Relaxed structures: Fm-3m K2Se(111) on P63/mmc MoTe2(0001)

3 cells of K2Se(111) on 7 of MoTe2(0001), with [1-21] along [5-4-10]; the film is strained by +0.3% and +0.3% in the plane and −0.2% along its normal. The learned potential PET-MAD placed the film on the substrate, for up to three pairs of terminations. DFT then relaxed up to 6 Å on each side of the interface, with the rest of the substrate held and the rest of the film rigid, and the same atoms of each slab alone.

The interface (30 K, 28 Mo, 15 Se and 56 Te atoms), relaxed in r2SCAN+rVV10:
129
Lattice="-1.7729 9.2123 0 -7.0916 -6.1415 0 0 0 61.44" pbc="T T F"
Te -7.097 -2.047 6.832
Te -3.551 -2.047 6.832
Te -5.324 1.024 6.832
Te -1.778 1.024 6.832
Te -7.097 4.094 6.832
Te -3.551 4.094 6.832
Te -1.778 7.165 6.832
Mo -7.099 -4.094 8.622
Mo -5.326 -1.023 8.622
Mo -1.78 -1.023 8.622
Mo -7.099 2.048 8.622
Mo -3.553 2.048 8.622
Mo -5.326 5.119 8.622
Mo -1.78 5.119 8.622
Te -7.098 -2.047 10.416
Te -3.552 -2.047 10.416
Te -5.325 1.023 10.416
Te -1.779 1.023 10.416
Te -7.098 4.094 10.416
Te -3.552 4.094 10.416
Te -1.779 7.165 10.416
Te -7.092 -4.094 13.894
Te -5.319 -1.024 13.894
Te -1.773 -1.024 13.894
Te -7.092 2.047 13.894
Te -3.546 2.047 13.894
Te -5.319 5.118 13.894
Te -1.773 5.118 13.894
Mo -7.092 -2.047 15.689
Mo -3.546 -2.047 15.689
Mo -5.319 1.024 15.689
Mo -1.773 1.024 15.689
Mo -7.092 4.094 15.689
Mo -3.546 4.094 15.689
Mo -1.773 7.165 15.689
Te -7.092 -4.094 17.484
Te -5.319 -1.024 17.484
Te -1.773 -1.024 17.484
Te -7.092 2.047 17.484
Te -3.546 2.047 17.484
Te -5.319 5.118 17.484
Te -1.773 5.118 17.484
Te -7.092 -2.047 21.013
Te -3.546 -2.047 21.013
Te -5.319 1.024 21.013
Te -1.773 1.024 21.013
Te -7.092 4.094 21.013
Te -3.546 4.094 21.013
Te -1.773 7.165 21.013
Mo -7.092 -4.094 22.809
Mo -5.319 -1.024 22.809
Mo -1.773 -1.024 22.809
Mo -7.092 2.047 22.809
Mo -3.546 2.047 22.809
Mo -5.319 5.118 22.809
Mo -1.773 5.118 22.809
Te -7.092 -2.047 24.604
Te -3.546 -2.047 24.604
Te -5.319 1.024 24.604
Te -1.773 1.024 24.604
Te -7.092 4.094 24.604
Te -3.546 4.094 24.604
Te -1.773 7.165 24.604
Te -7.09 -4.111 28.097
Te -5.325 -1.043 28.097
Te -1.782 -1.043 28.09
Te -7.097 2.036 28.089
Te -3.553 2.032 28.099
Te -5.326 5.108 28.097
Te -1.772 5.102 28.09
Mo -7.098 -2.066 29.894
Mo -3.552 -2.06 29.897
Mo -5.34 1 29.886
Mo -1.768 0.997 29.884
Mo -7.093 4.072 29.894
Mo -3.55 4.092 29.884
Mo -1.777 7.15 29.878
Te -3.551 2.034 31.642
Te -7.1 -4.117 31.685
Te -5.327 -1.036 31.695
Te -1.778 -1.039 31.687
Te -7.099 2.031 31.691
Te -5.318 5.103 31.691
Te -1.776 5.101 31.682
K -5.415 -3.252 34.845
K -1.875 6.991 34.818
K -3.658 1.844 35.066
Se -3.056 -1.227 35.914
Se -6.616 2.888 35.913
Se -1.282 3.912 35.898
K -6.037 -0.206 37.005
K -0.677 0.829 37.003
K -4.242 4.948 37.001
K -3.059 -1.212 39.215
K -6.603 2.885 39.215
K -1.287 3.906 39.21
Se -6.014 -0.188 40.297
Se -0.695 0.836 40.297
Se -4.241 4.93 40.297
K -5.423 -3.258 41.397
K -3.65 1.86 41.397
K -1.877 6.978 41.397
K -6.014 -0.188 43.597
K -0.695 0.836 43.597
K -4.241 4.93 43.597
Se -5.423 -3.258 44.697
Se -3.65 1.86 44.697
Se -1.877 6.978 44.697
K -3.059 -1.211 45.797
K -6.605 2.883 45.797
K -1.286 3.907 45.797
K -5.423 -3.258 47.997
K -3.65 1.86 47.997
K -1.877 6.978 47.997
Se -3.059 -1.211 49.097
Se -6.605 2.883 49.097
Se -1.286 3.907 49.097
K -6.014 -0.188 50.197
K -0.695 0.836 50.197
K -4.241 4.93 50.197
K -3.067 -1.216 52.384
K -6.613 2.878 52.384
K -1.294 3.902 52.384
Se -6.016 -0.188 53.51
Se -0.697 0.835 53.51
Se -4.243 4.93 53.51
K -5.426 -3.257 54.581
K -3.654 1.861 54.581
K -1.881 6.979 54.581

The strained slab of Fm-3m K2Se(111) alone (30 K and 15 Se atoms), relaxed in r2SCAN+rVV10:
45
Lattice="-1.7729 9.2123 0 -7.0916 -6.1415 0 0 0 33.6" pbc="T T F"
K -5.432 -3.255 6.927
K -3.659 1.865 6.943
K -1.887 6.981 6.925
Se -3.068 -1.212 8.011
Se -6.617 2.884 8.01
Se -1.294 3.91 8.011
K -6.02 -0.186 9.126
K -0.704 0.838 9.127
K -4.249 4.931 9.128
K -3.058 -1.212 11.33
K -6.606 2.885 11.328
K -1.283 3.909 11.328
Se -6.014 -0.188 12.391
Se -0.695 0.835 12.391
Se -4.241 4.93 12.391
K -5.423 -3.259 13.491
K -3.65 1.859 13.491
K -1.877 6.977 13.491
K -6.014 -0.188 15.691
K -0.695 0.835 15.691
K -4.241 4.93 15.691
Se -5.423 -3.259 16.791
Se -3.65 1.859 16.791
Se -1.877 6.977 16.791
K -3.059 -1.212 17.891
K -6.605 2.882 17.891
K -1.286 3.906 17.891
K -5.423 -3.259 20.091
K -3.65 1.859 20.091
K -1.877 6.977 20.091
Se -3.059 -1.212 21.191
Se -6.605 2.882 21.191
Se -1.286 3.906 21.191
K -6.014 -0.188 22.291
K -0.695 0.835 22.291
K -4.241 4.93 22.291
K -3.067 -1.217 24.478
K -6.613 2.878 24.478
K -1.295 3.901 24.478
Se -6.016 -0.189 25.604
Se -0.698 0.835 25.604
Se -4.244 4.929 25.604
K -5.427 -3.257 26.675
K -3.654 1.861 26.675
K -1.881 6.979 26.675
